Relaxed crystal structures

Co2TaSn (I4/mmm), relaxed in PBE:
{"group": "I4/mmm", "cell": {"a": 4.19, "c": 6.65}, "sites": [["Ta", "2a", 0, 0, 0], ["Sn", "2b", 0, 0, 0.5], ["Co", "4d", 0, 0.5, 0.25]]}
